Relaxed structures from a DFT study of the asymmetric 43.1° grain boundary (3 -15 5)/(13 -9 3) (Σ37) in fluorite CoSi2

They can include metastable forms and reference structures, such as a clean host or a free molecule. Learned potentials proposed many of the starting structures, and made any amorphous part.

A form of the boundary (96 Co and 192 Si atoms), relaxed in r2SCAN:
288
Lattice="8.4046 0 -0.0014 -0.8405 13.5259 0.0045 -1.8966 -3.0185 32.0034" pbc="T T T"
Co 2.526 5.345 0.102
Si 0.824 9.474 0.13
Si 4.208 1.28 0.224
Si 6.739 6.697 0.401
Co 0.018 2.601 0.461
Si 0.831 12.089 0.59
Si 4.206 3.892 0.695
Co 5.05 13.371 0.855
Si 6.706 9.328 0.976
Si 1.692 1.128 1.069
Si 4.189 6.524 1.233
Co 2.514 10.651 1.186
Si 6.709 11.902 1.45
Si 1.707 3.733 1.532
Co 0.009 7.827 1.544
Co 5.874 5.053 1.75
Si 4.185 9.162 1.785
Si 7.589 0.987 1.897
Si 1.727 6.332 1.944
Co 3.392 2.278 2.13
Si 7.588 3.599 2.324
Si 4.174 11.783 2.301
Si 1.704 9.058 2.54
Co 0.018 13.049 2.525
Si 5.053 0.811 2.751
Si 7.498 6.157 2.83
Co 5.821 10.318 2.921
Si 1.667 11.57 3.124
Si 5.1 3.432 3.156
Co 3.305 7.503 3.174
Co 0.88 4.805 3.438
Si 7.456 8.869 3.372
Si 2.548 0.673 3.568
Si 5.088 6.074 3.66
Co 6.786 2.006 3.83
Co 0.802 7.329 3.92
Si -0.884 11.482 3.913
Si 2.643 3.315 3.975
Si 4.99 8.652 4.274
Co 3.344 12.71 4.272
Si 0.061 0.533 4.406
Si 2.697 5.759 4.469
Co 0.778 9.853 4.519
Si 0.137 3.096 4.68
Co 6.776 7.212 4.796
Si 5.025 11.164 4.923
Si 5.874 0.374 5.137
Si 2.534 8.497 5.112
Co 4.474 4.417 5.155
Si -0.063 5.537 5.419
Co 1.786 1.797 5.475
Si 2.399 11.064 5.607
Si 6.016 2.85 5.79
Co 6.658 12.594 5.882
Si 3.266 0.13 6.147
Si -0.054 8.354 6.067
Co 1.654 6.722 6.221
Si -0.175 10.946 6.233
Si 6.055 5.606 6.262
Si 3.593 2.804 6.428
Co 4.061 9.513 6.353
Si 5.915 8.262 6.688
Si 0.784 0.268 6.879
Si 3.338 5.29 6.869
Co 6.148 10.601 7.217
Si 1.209 2.944 7.327
Si 3.215 7.739 7.537
Co 1.309 12.044 7.484
Si 5.156 12.623 7.596
Co -0.046 5.002 7.746
Si 7.274 2.964 7.841
Si 3.272 11.005 7.968
Si 0.695 7.151 8.171
Co 4.033 -0.111 8.345
Si 4.789 2.037 8.417
Co -1.008 8.629 8.402
Si 6.618 6.445 8.467
Co 3.076 3.65 8.618
Si -0.113 10.714 8.654
Si 2.388 1.428 8.974
Si 3.988 5.816 9.097
Co 6.764 12.316 9.144
Si 5.861 10.142 9.305
Si -0.106 0.939 9.374
Si 1.511 5.158 9.513
Co 2.399 7.35 9.648
Co 6.532 2.34 9.823
Si 3.258 9.378 9.788
Si 5.802 0.158 9.854
Si 7.449 4.474 9.925
Co 1.732 11.01 9.938
Si 0.701 8.814 10.09
Si 4.849 3.779 10.433
Si 3.253 -0.425 10.456
Co 5.74 5.918 10.456
Si 6.624 8.055 10.592
Si -0.051 12.381 10.802
Si 2.398 3.146 10.95
Co 1.543 1.021 10.968
Si 4.111 7.392 11.207
Co 4.964 9.555 11.195
Si 5.836 11.725 11.283
Si -0.179 2.462 11.49
Co 0.698 4.58 11.524
Si 1.561 6.714 11.674
Si 3.266 11.025 11.795
Co 4.975 -0.377 11.902
Si 5.769 1.783 11.966
Si -0.979 6.057 12.097
Co -0.11 8.223 12.138
Si 0.776 10.355 12.188
Si 3.261 1.103 12.511
Co 4.078 3.246 12.502
Si 4.942 5.375 12.602
Si 6.625 9.664 12.796
Co -0.904 11.785 12.828
Si 0.72 0.422 13.002
Si 2.391 4.697 13.113
Co 3.255 6.827 13.223
Si 4.099 8.973 13.28
Si 6.652 -0.275 13.466
Co -0.979 1.879 13.55
Si -0.126 4.019 13.608
Si 1.558 8.302 13.764
Co 2.398 10.44 13.805
Si 4.092 -0.941 13.959
Si 5.756 3.364 14.093
Co 6.614 5.502 14.173
Si -0.941 7.636 14.239
Si 0.741 11.911 14.438
Co 2.416 0.522 14.554
Si 3.25 2.673 14.602
Si 4.945 6.957 14.772
Co 5.775 9.096 14.838
Si 6.623 11.235 14.913
Si 0.728 1.995 15.098
Co 1.561 4.13 15.173
Si 2.404 6.265 15.277
Si 4.086 10.558 15.39
Co 5.778 -0.837 15.51
Si 6.601 1.307 15.618
Si -0.116 5.597 15.754
Co 0.726 7.733 15.836
Si 1.561 9.88 15.891
Si 4.101 0.638 16.113
Co 4.936 2.785 16.168
Si 5.778 4.921 16.25
Si -0.939 9.211 16.386
Co -0.116 11.355 16.494
Si 1.577 -0.041 16.614
Si 3.258 4.253 16.727
Co 4.101 6.387 16.831
Si 4.934 8.522 16.906
Si -0.961 -0.717 17.091
Co -0.113 1.422 17.166
Si 0.718 3.561 17.232
Si 2.412 7.845 17.402
Co 3.246 9.996 17.45
Si 4.921 -1.394 17.566
Si 6.603 2.882 17.765
Co -0.952 5.016 17.831
Si -0.094 7.153 17.911
Si 1.57 11.458 18.045
Co 3.264 0.078 18.199
Si 4.104 2.216 18.24
Si 5.788 6.498 18.396
Co 6.641 8.639 18.454
Si -0.99 10.792 18.538
Si 1.563 1.545 18.724
Co 2.407 3.691 18.781
Si 3.271 5.821 18.891
Si 4.943 10.096 19.002
Co 6.567 -1.267 19.176
Si -0.963 0.854 19.208
Si 0.72 5.143 19.402
Co 1.585 7.271 19.502
Si 2.401 9.415 19.493
Si 4.886 0.162 19.816
Co 5.772 2.294 19.866
Si 6.641 4.461 19.907
Si -0.107 8.734 20.038
Co 0.687 10.894 20.102
Si 2.396 -0.507 20.209
Si 4.101 3.804 20.33
Co 4.964 5.938 20.48
Si 5.842 8.056 20.514
Si -0.174 -1.208 20.721
Co 0.698 0.963 20.809
Si 1.551 3.126 20.797
Co 4.119 9.497 21.036
Si 3.264 7.372 21.054
Si 5.713 -1.863 21.202
Si -0.962 2.463 21.412
Co -0.077 4.6 21.548
Si 2.409 10.943 21.549
Si 0.813 6.738 21.571
Si 4.961 1.704 21.914
Co 3.93 -0.493 22.066
Si -1.787 6.044 22.079
Si -0.14 10.36 22.15
Si 2.405 1.139 22.216
Co -0.87 8.178 22.181
Co 3.263 3.168 22.356
Si 4.151 5.36 22.491
Si 5.768 9.579 22.63
Si -0.199 0.376 22.699
Co -1.102 -1.798 22.86
Si 1.674 4.702 22.907
Si 3.274 9.089 23.03
Si 5.775 -0.196 23.35
Co 2.587 6.867 23.386
Si -0.956 4.073 23.537
Co 6.67 1.889 23.602
Si 0.873 8.481 23.587
Co 1.629 10.629 23.659
Si 4.967 3.366 23.833
Si 2.39 -0.487 24.036
Si -1.612 7.553 24.163
Co 5.708 5.515 24.258
Si 0.506 -2.105 24.408
Co 4.353 -1.526 24.52
Si 2.447 2.779 24.467
Si 4.453 7.574 24.677
Co -0.486 -0.083 24.787
Si 2.324 5.228 25.135
Si 4.878 10.25 25.125
Si -0.252 2.255 25.316
Si 2.069 7.714 25.576
Co 1.601 1.004 25.651
Si -0.393 4.912 25.742
Si 5.837 -0.428 25.771
Co 4.009 3.796 25.783
Si 5.716 2.164 25.937
Si 2.396 10.388 25.857
Co -0.996 -2.076 26.122
Si -0.354 7.668 26.214
Si 3.263 -0.546 26.397
Co 3.876 8.721 26.529
Si 5.726 4.981 26.585
Co 1.189 6.1 26.849
Si 3.128 2.021 26.892
Si -0.212 10.144 26.867
Si 0.637 -0.646 27.081
Co -1.114 3.306 27.208
Si 5.525 7.421 27.324
Co 4.884 0.665 27.485
Si 2.965 4.758 27.535
Si 5.601 9.984 27.598
Co 2.318 -2.193 27.732
Si 0.672 1.866 27.73
Si 3.019 7.203 28.029
Si 6.547 -0.965 28.091
Co 4.86 3.189 28.084
Co -1.124 8.511 28.174
Si 0.575 4.444 28.344
Si 3.114 9.844 28.436
Si -1.794 1.649 28.632
Co 4.782 5.713 28.566
Co 2.357 3.015 28.83
Si 0.562 7.085 28.848
Si 3.995 -1.052 28.88
Co -0.159 0.2 29.083
Si -1.836 4.361 29.174
Si 0.609 9.707 29.253
Co 5.645 -2.531 29.479
Si 3.958 1.46 29.464
Si 1.488 -1.265 29.703
Si -1.925 6.919 29.68
Co 2.27 8.239 29.874
Si 3.935 4.186 30.06
Si -1.927 9.531 30.107
Si 1.477 1.356 30.219
Co -0.212 5.464 30.254
Co 5.653 2.69 30.46
Si 3.956 6.785 30.472
Si -1.047 -1.385 30.554
Co 3.148 -0.133 30.818
Si 1.473 3.994 30.771
Si 3.97 9.39 30.935
Si -1.044 1.19 31.028
Co 0.612 -2.853 31.149
Si 1.456 6.626 31.309
Si 4.831 -1.571 31.414
Co 5.644 7.917 31.543
Si -1.077 3.821 31.603
Si 1.454 9.238 31.78
Si 4.838 1.044 31.874
Co 3.136 5.173 31.902

A form of the boundary (91 Co and 182 Si atoms), relaxed in r2SCAN:
273
Lattice="8.4046 0 -0.0039 -0.8405 13.5259 -0.014 -0.4416 0.3204 30.3387" pbc="T T T"
Si 5.45 2.714 0.1
Co 6.3 12.129 0.114
Si -0.394 8.065 0.204
Si 2.107 13.44 0.408
Co 3.78 9.344 0.495
Si 5.462 5.326 0.575
Si -0.401 10.687 0.689
Si 2.924 2.57 0.945
Co 1.267 6.598 0.86
Si 5.488 7.912 1.056
Co 7.124 3.844 1.207
Si -0.428 13.267 1.234
Si 2.964 5.163 1.406
Co 4.606 1.096 1.498
Si 5.494 10.503 1.522
Si 0.415 2.401 1.756
Co 1.275 11.791 1.798
Si 2.965 7.74 1.916
Si 5.447 13.119 2.013
Co 7.217 9.067 2.085
Si 0.382 5.018 2.287
Si 2.929 10.297 2.411
Co 4.676 6.305 2.535
Si 6.236 2.249 2.613
Si 0.434 7.56 2.757
Co 2.07 3.596 2.891
Si 2.942 12.958 2.862
Si 6.336 4.805 3.047
Co 7.935 0.771 3.114
Si 0.48 10.174 3.206
Si 3.751 2.058 3.388
Si 6.403 7.506 3.44
Co 4.625 11.484 3.411
Si 0.396 12.826 3.653
Si 3.758 4.656 3.803
Co 2.112 8.567 3.951
Si 6.373 10.086 3.956
Si 1.224 1.882 4.185
Co 7.922 5.992 4.316
Si 3.928 7.407 4.432
Si 6.29 12.641 4.465
Co 5.346 3.294 4.605
Co 2.915 0.416 4.766
Si 1.179 4.497 4.767
Si 3.92 9.848 4.785
Si 7.049 1.728 4.969
Co 5.396 5.83 4.961
Co -0.388 11.226 5.086
Si 3.754 12.442 5.304
Si 1.367 6.926 5.363
Co 5.778 8.467 5.441
Si 7.102 4.277 5.598
Si 1.296 9.782 5.646
Si 4.588 1.501 5.824
Co 0.351 2.866 6.091
Si 1.32 12.352 6.164
Si 7.127 6.916 6.3
Co 5.422 13.578 6.425
Si 2.112 1.414 6.617
Si 4.169 4.753 6.648
Si 7.517 9.626 6.657
Co 3.014 10.697 6.662
Si 7.15 12.182 6.924
Co 4.865 6.848 7.182
Si 4.954 9.471 7.239
Si 8.01 1.099 7.27
Co 2.335 6.143 7.356
Co 3.797 2.73 7.547
Si 1.764 3.936 7.519
Si 2.95 8.278 7.747
Si 4.608 11.952 7.747
Si 7.585 3.39 8.011
Si 0.495 7.345 8.04
Co 1.134 9.538 8.118
Si 5.663 1.744 8.177
Co 0.411 13.327 8.339
Co 5.646 4.455 8.495
Si 2.093 11.681 8.473
Si 6.43 6.66 8.765
Si -0.362 11.084 8.853
Si 2.311 1.858 9.046
Si 3.936 6.061 9.123
Co 4.758 8.269 9.237
Si 1.491 5.531 9.531
Si 5.528 10.374 9.482
Si -0.096 1.27 9.628
Co 0.724 3.391 9.623
Si 2.991 9.682 9.859
Co 3.875 11.879 9.9
Si 5.658 0.407 10.113
Si 7.344 4.746 10.149
Co -0.265 6.889 10.159
Si 0.546 9.025 10.313
Co 4.044 1.968 10.395
Si 2.243 13.377 10.405
Si 4.835 4.107 10.608
Si 6.463 8.357 10.826
Co 7.279 10.544 10.848
Si -0.233 12.654 10.924
Si 2.386 3.437 11.166
Co 3.139 5.589 11.17
Si 3.958 7.725 11.322
Co 7.387 0.592 11.519
Si 5.609 11.983 11.514
Si -0.2 2.777 11.672
Si 1.42 7.017 11.767
Co 2.232 9.16 11.89
Si 3.114 11.284 12.004
Si 5.668 2.062 12.097
Co 6.494 4.202 12.188
Si 7.331 6.348 12.28
Co 1.442 12.795 12.441
Si 0.567 10.636 12.454
Si 3.19 1.395 12.56
Si 4.82 5.678 12.756
Co 5.649 7.816 12.876
Si 6.479 9.956 12.958
Si 0.629 0.726 13.127
Co 1.51 2.847 13.176
Si 2.3 5.007 13.262
Si 3.946 9.272 13.45
Co 4.794 11.417 13.548
Si 5.664 13.551 13.606
Si -0.208 4.31 13.76
Co 0.603 6.453 13.84
Si 1.431 8.595 13.96
Si 3.103 12.889 14.093
Co 4.835 1.491 14.163
Si 5.665 3.637 14.264
Si 7.34 7.929 14.431
Co -0.244 10.078 14.52
Si 0.616 12.215 14.561
Si 3.17 2.967 14.75
Co 3.985 5.11 14.813
Si 4.811 7.247 14.939
Si 6.485 11.534 15.102
Si 0.624 2.28 15.237
Co 7.336 13.67 15.151
Si 2.297 6.567 15.4
Co 3.123 8.704 15.526
Si 3.938 10.847 15.588
Si 6.492 1.599 15.777
Co 7.352 3.736 15.819
Si -0.231 5.885 15.908
Si 1.443 10.177 16.075
Si 4.005 0.925 16.246
Co 2.273 12.323 16.176
Si 5.677 5.219 16.379
Co 6.505 7.361 16.499
Si 7.316 9.504 16.579
Si 1.444 0.263 16.733
Co 2.314 2.397 16.791
Si 3.162 4.542 16.888
Si 4.809 8.807 17.076
Co 5.599 10.967 17.163
Si 6.479 13.088 17.211
Si 0.63 3.858 17.38
Co 1.459 5.998 17.463
Si 2.289 8.136 17.583
Si 3.918 12.419 17.778
Co 5.666 1.019 17.898
Si 6.541 3.178 17.884
Si -0.223 7.466 18.059
Co 0.615 9.612 18.151
Si 1.44 11.752 18.242
Si 3.994 2.53 18.335
Co 4.876 4.654 18.449
Si 5.688 6.797 18.572
Si 7.308 11.037 18.667
Si 1.499 1.831 18.825
Co -0.279 13.222 18.82
Si 3.151 6.089 19.017
Co 3.97 8.225 19.168
Si 4.722 10.377 19.173
Si 7.342 1.16 19.415
Co -0.17 3.27 19.491
Si 0.646 5.457 19.513
Si 2.273 9.707 19.731
Si 4.865 0.437 19.934
Co 3.065 11.846 19.944
Si 6.562 4.789 20.026
Co 7.373 6.925 20.179
Si -0.235 9.068 20.19
Si 1.45 13.407 20.225
Co 3.233 1.935 20.439
Si 4.117 4.132 20.48
Co 6.384 10.423 20.716
Si 7.204 12.544 20.711
Si 5.617 8.283 20.808
Si 1.58 3.44 20.857
Co 2.35 5.545 21.102
Si 3.173 7.753 21.216
Si 4.798 11.956 21.293
Si 7.47 2.73 21.486
Si 0.679 7.154 21.574
Co 1.462 9.359 21.844
Si 5.015 2.133 21.865
Co 6.697 0.487 21.999
Co 5.975 4.276 22.221
Si 1.445 12.07 22.161
Si 6.613 6.469 22.298
Si -0.477 10.424 22.327
Si 2.501 1.862 22.592
Si 4.158 5.536 22.592
Si 5.344 9.878 22.82
Co 3.311 11.084 22.792
Co 4.774 7.671 22.983
Si 2.154 4.343 23.1
Si -0.902 12.715 23.069
Co 2.243 6.966 23.157
Si -0.042 1.632 23.414
Co 4.094 3.117 23.677
Si -0.409 4.188 23.682
Si 2.939 9.061 23.69
Si 4.997 12.4 23.721
Co 0.846 13.762 23.9
Si -0.019 6.898 24.039
Si 5.788 1.462 24.175
Co 6.757 10.948 24.247
Si 2.52 12.313 24.515
Si 5.813 4.032 24.693
Si 0.006 9.537 24.741
Co 1.331 5.347 24.898
Si 3.354 1.373 25.034
Si 5.742 6.888 24.976
Co 7.497 2.588 25.253
Co 1.712 7.984 25.378
Si 0.06 12.086 25.37
Si 3.189 3.966 25.554
Si 5.93 9.317 25.571
Co 4.193 13.398 25.572
Co 1.762 10.52 25.734
Si 0.818 1.173 25.874
Si 3.18 6.407 25.906
Co -0.813 7.822 26.023
Si 5.884 11.932 26.154
Si 0.736 3.728 26.383
Co 4.997 5.247 26.388
Si 3.35 9.158 26.536
Si 6.712 0.988 26.685
Co 2.483 2.33 26.928
Si 0.705 6.308 26.899
Si 3.357 11.756 26.95
Si 6.628 3.64 27.133
Co -0.826 13.043 27.225
Si 0.772 9.009 27.292
Co 5.038 10.219 27.448
Si 4.166 0.856 27.477
Si 6.674 6.254 27.582
Si 0.872 11.565 27.726
Co 2.433 7.509 27.804
Si 4.179 3.517 27.928
Si 6.726 8.796 28.052
Si 1.662 0.695 28.326
Co -0.109 4.747 28.254
Si 4.144 6.074 28.423
Co 5.833 2.023 28.541
Si 6.693 11.413 28.583
Si 1.614 3.311 28.817
Co 2.502 12.718 28.84
Si 4.144 8.651 28.933
Si 7.536 0.547 29.105
Co -0.016 9.97 29.132
Si 1.621 5.902 29.283
Si 4.185 11.244 29.394
Co 5.842 7.216 29.479
Si 7.51 3.127 29.65
Co 3.328 4.47 29.844
Si 1.646 8.488 29.764
Si 5.001 0.374 29.931
Si 7.503 5.749 30.135
Co 0.808 1.685 30.225
Si 1.658 11.1 30.239
